Relaxed point defects in Al4SbAs3 (P-43m)

Each is one defect in a periodic cell, named by the atoms that it adds and removes. Nearby atoms may have rearranged, and its site needn't be the most stable one. Unless it was free, the lattice is the bulk crystal's, which may come from another functional.

One Al vacancy (Al31As24Sb8), relaxed in r2SCAN+rVV10:
63
Lattice="11.5795 0 0 0 11.5795 0 11.5795 11.5795 11.5795" pbc="T T T"
As 8.744 8.744 0.008
Sb 0.357 0.357 0.357
Al 4.175 4.175 1.427
Al 7.246 1.463 1.463
Al 10.041 4.251 1.509
Al 1.463 7.246 1.463
Al 7.294 7.294 1.475
Al 4.251 10.041 1.509
Al 10.186 10.186 1.519
As 5.725 2.85 2.85
As 11.518 2.753 2.753
As 2.85 5.725 2.85
As 2.753 11.518 2.753
As 8.642 5.776 2.885
As 5.776 8.642 2.885
As 11.565 8.646 2.881
As 8.646 11.565 2.881
Al 7.236 4.248 4.248
Al 13.007 4.175 4.175
Al 4.248 7.236 4.248
Al 4.175 13.007 4.175
Al 10.044 7.268 4.274
Al 7.268 10.044 4.274
Al 13.088 10.041 4.251
Al 10.041 13.088 4.251
Sb 11.548 11.548 5.733
As 14.429 14.429 5.725
Sb 5.766 5.766 5.766
Sb 11.567 5.754 5.754
As 14.464 8.642 5.776
As 8.677 8.677 5.796
Sb 5.754 11.567 5.754
As 8.642 14.464 5.776
Al 13.043 13.043 7.246
Al 15.828 15.828 7.236
Al 7.272 7.272 7.272
Al 13.055 7.294 7.294
Al 15.853 10.044 7.268
Al 10.083 10.083 7.3
Al 7.294 13.055 7.294
Al 10.044 15.853 7.268
As 14.461 11.565 8.646
As 11.565 14.461 8.646
As 17.355 14.464 8.642
As 14.464 17.355 8.642
As 11.587 8.744 8.744
As 17.376 8.677 8.677
As 8.744 11.587 8.744
As 8.677 17.376 8.677
Al 15.83 13.088 10.041
Al 13.088 15.83 10.041
Al 18.847 15.853 10.044
Al 15.853 18.847 10.044
Al 18.88 10.083 10.083
Al 10.083 18.88 10.083
Al 13.099 10.186 10.186
Al 10.186 13.099 10.186
Sb 17.312 11.548 11.548
As 14.332 14.332 11.518
Sb 11.548 17.312 11.548
As 20.225 14.461 11.565
Sb 17.333 17.333 11.567
As 14.461 20.225 11.565
